Relaxed structures from a DFT study of Br2 adsorbed on amorphous Al2O3 with 7.2 OH per nm²

They can include metastable forms and reference structures, such as a clean host or a free molecule. Learned potentials proposed many of the starting structures, and made any amorphous part.

A slab (Al36Br2H14O61), relaxed in r2SCAN+rVV10 with the first 52 atoms held:
113
Lattice="10.3634 0 0 -0.0736 10.699 0 0 0 29" pbc="T T F"
H 0.559 4.656 5
H 9.607 0.713 5.199
H 5.632 10.403 5.731
O 0.467 5.129 5.829
O 9.748 10.666 5.761
H 9.216 6.821 6.071
O 5.081 10.394 6.52
H 5.85 3.325 6.611
H 1.074 0.032 6.696
O 8.667 6.339 6.703
O 9.895 2.857 6.856
O 7.309 9.059 6.923
O 7.394 1.112 7.008
O 5.21 2.731 7.013
O 2.407 3.369 7.13
Al 9.449 4.684 7.081
Al 1.776 5.05 7.104
O 2.843 6.349 7.106
Al 8.641 10.293 7.097
O 1.708 0.529 7.281
Al 1.059 2.227 7.485
Al 5.694 1.061 7.626
O 7.882 4.029 7.639
O 9.609 8.793 7.656
Al 8.473 2.212 7.85
Al 5.698 9.097 7.78
Al 8.071 7.673 7.858
O 3.776 9.044 8.201
Al 3.864 3.176 8.336
O 0.419 4.942 8.326
O 9.387 0.712 8.424
Al 3.141 7.388 8.432
O 4.031 1.361 8.509
O 6.329 7.542 8.528
Al 2.936 10.63 8.5
O 5.972 10.427 8.972
Al 6.879 4.149 9.114
O 0.801 2.328 9.245
O 5.134 4.168 9.174
Al 10.305 8.272 9.16
O 1.593 7.613 9.329
O 9.011 7.104 9.36
O 7.605 2.534 9.503
O 2.728 4.054 9.619
Al 0.226 0.58 9.739
O 4.096 6.629 9.674
Al 0.954 4.024 9.782
O 1.936 10.629 9.955
O 7.274 5.504 10.122
Al 5.875 6.843 10.183
O 9.971 9.604 10.252
Al 4.009 4.947 10.604
Al 5.882 10.118 10.638
Al 8.895 5.93 10.706
O 10.066 4.551 10.958
Al 8.009 1.81 11.089
Al 1.987 7.28 11.08
O 9.729 1.308 11.211
O 6.363 8.447 11.188
O 4.382 10.543 11.486
O 6.88 0.546 11.581
O 2.471 5.654 11.564
O 5.238 5.968 11.616
O 0.272 7.428 11.669
Al 2.548 10.393 11.696
O 4.489 3.598 11.798
Al 10.094 9.134 11.901
O 2.74 8.532 12.067
O 7.615 3.104 12.194
O 2.289 1.446 12.303
O 8.619 5.921 12.516
O 0.887 10.232 12.528
Al 0.377 1.213 12.727
Al 3.502 2.55 12.792
Al 6.008 3.344 12.794
Al 9.697 4.348 12.831
Al 7.063 8.507 12.864
Al 5.343 0.229 13.031
O 8.809 8.611 12.95
Al 2.253 5.424 13.299
Al 5.135 6.153 13.319
O 0.174 2.871 13.375
O 5.06 1.911 13.477
Al 9.948 7.045 13.46
O 0.549 5.512 13.556
O 2.594 3.739 13.788
O 6.492 7.149 13.801
O 6.591 9.975 13.784
H 1.665 3.357 13.892
O 6.033 4.722 13.923
O 3.501 6.573 13.866
O 3.83 10.021 13.879
O 9.422 0.806 13.973
Al 2.823 8.361 13.954
Al 7.641 5.637 14.102
O 0.973 8.034 14.172
O 8.636 4.162 14.376
Al 9.179 2.492 14.701
Al 7.998 10.637 14.687
H 3.725 10.332 14.798
O 8.847 6.759 14.945
H 0.921 8.173 15.13
O 7.585 1.596 15.271
H 8.548 7.606 15.342
O 2.793 8.51 15.713
H 6.831 1.899 15.782
O 8.347 9.396 15.846
O 10.107 2.489 16.236
H 3.534 8.712 16.282
Br 1.868 1.696 16.438
H 8.951 9.587 16.565
H 10.213 3.346 16.659
Br 4.155 0.964 16.792

A slab (Al36Br2H14O61), relaxed in r2SCAN+rVV10 with the first 52 atoms held:
113
Lattice="10.3634 0 0 -0.0736 10.699 0 0 0 29" pbc="T T F"
H 0.559 4.656 5
H 9.607 0.713 5.199
H 5.632 10.403 5.731
O 0.467 5.129 5.829
O 9.748 10.666 5.761
H 9.216 6.821 6.071
O 5.081 10.394 6.52
H 5.85 3.325 6.611
H 1.074 0.032 6.696
O 8.667 6.339 6.703
O 9.895 2.857 6.856
O 7.309 9.059 6.923
O 7.394 1.112 7.008
O 5.21 2.731 7.013
O 2.407 3.369 7.13
Al 9.449 4.684 7.081
Al 1.776 5.05 7.104
O 2.843 6.349 7.106
Al 8.641 10.293 7.097
O 1.708 0.529 7.281
Al 1.059 2.227 7.485
Al 5.694 1.061 7.626
O 7.882 4.029 7.639
O 9.609 8.793 7.656
Al 8.473 2.212 7.85
Al 5.698 9.097 7.78
Al 8.071 7.673 7.858
O 3.776 9.044 8.201
Al 3.864 3.176 8.336
O 0.419 4.942 8.326
O 9.387 0.712 8.424
Al 3.141 7.388 8.432
O 4.031 1.361 8.509
O 6.329 7.542 8.528
Al 2.936 10.63 8.5
O 5.972 10.427 8.972
Al 6.879 4.149 9.114
O 0.801 2.328 9.245
O 5.134 4.168 9.174
Al 10.305 8.272 9.16
O 1.593 7.613 9.329
O 9.011 7.104 9.36
O 7.605 2.534 9.503
O 2.728 4.054 9.619
Al 0.226 0.58 9.739
O 4.096 6.629 9.674
Al 0.954 4.024 9.782
O 1.936 10.629 9.955
O 7.274 5.504 10.122
Al 5.875 6.843 10.183
O 9.971 9.604 10.252
Al 4.009 4.947 10.604
Al 5.884 10.125 10.644
Al 8.895 5.93 10.706
O 10.068 4.552 10.959
Al 8.014 1.81 11.088
Al 1.987 7.28 11.078
O 9.735 1.311 11.209
O 6.361 8.447 11.189
O 4.382 10.542 11.503
O 6.896 0.543 11.574
O 2.471 5.654 11.56
O 5.235 5.969 11.617
O 0.274 7.43 11.67
Al 2.545 10.394 11.691
O 4.49 3.599 11.802
Al 10.092 9.136 11.901
O 2.746 8.527 12.065
O 7.622 3.108 12.192
O 2.292 1.443 12.301
O 8.622 5.921 12.516
O 0.888 10.232 12.524
Al 0.38 1.214 12.726
Al 3.507 2.544 12.795
Al 6.014 3.336 12.794
Al 9.695 4.347 12.832
Al 7.062 8.507 12.865
O 8.81 8.61 12.952
Al 5.321 0.214 13.062
Al 2.251 5.408 13.289
Al 5.139 6.144 13.319
O 0.18 2.874 13.374
O 5.064 1.908 13.477
Al 9.95 7.048 13.46
O 0.552 5.517 13.557
O 2.59 3.73 13.784
O 6.493 7.145 13.8
O 6.594 9.975 13.785
H 1.658 3.346 13.883
O 6.038 4.716 13.923
O 3.499 6.549 13.876
Al 2.844 8.344 13.942
O 3.834 10.004 13.908
O 9.425 0.808 13.97
Al 7.645 5.636 14.104
O 0.983 8.047 14.169
O 8.641 4.162 14.378
Al 9.189 2.492 14.711
Al 8.001 10.641 14.685
O 8.853 6.761 14.946
H 3.829 10.156 14.875
H 0.892 8.277 15.104
O 7.59 1.596 15.274
H 8.556 7.608 15.345
O 2.98 8.553 15.698
H 6.826 1.9 15.77
O 8.37 9.395 15.835
O 10.118 2.47 16.235
H 3.161 7.812 16.273
Br 1.945 1.725 16.439
H 8.897 9.609 16.606
H 10.199 3.31 16.694
Br 4.236 1.069 16.806

A slab (Al36Br2H14O61), relaxed in r2SCAN+rVV10 with the first 52 atoms held:
113
Lattice="10.3634 0 0 -0.0736 10.699 0 0 0 29" pbc="T T F"
H 0.559 4.656 5
H 9.607 0.713 5.199
H 5.632 10.403 5.731
O 0.467 5.129 5.829
O 9.748 10.666 5.761
H 9.216 6.821 6.071
O 5.081 10.394 6.52
H 5.85 3.325 6.611
H 1.074 0.032 6.696
O 8.667 6.339 6.703
O 9.895 2.857 6.856
O 7.309 9.059 6.923
O 7.394 1.112 7.008
O 5.21 2.731 7.013
O 2.407 3.369 7.13
Al 9.449 4.684 7.081
Al 1.776 5.05 7.104
O 2.843 6.349 7.106
Al 8.641 10.293 7.097
O 1.708 0.529 7.281
Al 1.059 2.227 7.485
Al 5.694 1.061 7.626
O 7.882 4.029 7.639
O 9.609 8.793 7.656
Al 8.473 2.212 7.85
Al 5.698 9.097 7.78
Al 8.071 7.673 7.858
O 3.776 9.044 8.201
Al 3.864 3.176 8.336
O 0.419 4.942 8.326
O 9.387 0.712 8.424
Al 3.141 7.388 8.432
O 4.031 1.361 8.509
O 6.329 7.542 8.528
Al 2.936 10.63 8.5
O 5.972 10.427 8.972
Al 6.879 4.149 9.114
O 0.801 2.328 9.245
O 5.134 4.168 9.174
Al 10.305 8.272 9.16
O 1.593 7.613 9.329
O 9.011 7.104 9.36
O 7.605 2.534 9.503
O 2.728 4.054 9.619
Al 0.226 0.58 9.739
O 4.096 6.629 9.674
Al 0.954 4.024 9.782
O 1.936 10.629 9.955
O 7.274 5.504 10.122
Al 5.875 6.843 10.183
O 9.971 9.604 10.252
Al 4.009 4.947 10.604
Al 5.89 10.118 10.643
Al 8.887 5.936 10.715
O 10.052 4.55 10.954
Al 8.018 1.821 11.091
Al 1.99 7.265 11.078
O 9.745 1.325 11.208
O 6.385 8.452 11.192
O 2.467 5.641 11.548
O 4.392 10.52 11.522
O 6.882 0.558 11.581
O 5.227 5.975 11.62
O 0.269 7.427 11.659
Al 2.551 10.399 11.68
O 4.526 3.558 11.762
Al 10.104 9.128 11.893
O 2.728 8.542 12.058
O 7.65 3.121 12.192
O 2.32 1.422 12.328
O 8.616 5.932 12.533
O 0.881 10.232 12.541
Al 0.401 1.219 12.706
Al 3.507 2.585 12.829
Al 6.024 3.341 12.782
Al 9.653 4.376 12.823
Al 7.082 8.499 12.873
Al 5.375 0.231 13.041
O 8.832 8.647 12.973
O 0.305 2.93 13.325
Al 2.273 5.341 13.289
Al 5.143 6.144 13.329
O 5.079 1.901 13.501
O 0.565 5.527 13.535
Al 9.963 7.038 13.451
H 1.245 3.259 13.647
O 2.636 3.735 13.79
O 3.475 6.583 13.821
O 6.511 7.143 13.794
O 6.639 9.989 13.795
O 9.412 0.933 13.918
O 6.043 4.712 13.907
Al 2.845 8.319 13.918
O 3.91 9.92 13.957
Al 7.629 5.634 14.231
O 0.981 8.092 14.202
O 8.663 4.136 14.375
Al 8.079 10.641 14.65
H 0.617 8.75 14.809
Al 9.184 2.51 14.88
O 8.918 6.764 14.932
H 3.913 10.1 14.909
O 7.643 1.532 15.394
H 8.653 7.587 15.387
O 3.049 8.463 15.769
O 8.641 9.416 15.751
H 7.001 1.771 16.063
O 10.181 2.451 16.273
H 2.373 8.003 16.274
H 0.337 3.206 16.543
Br 4.852 7.223 16.545
H 8.799 9.648 16.667
Br 6.741 5.801 17.031
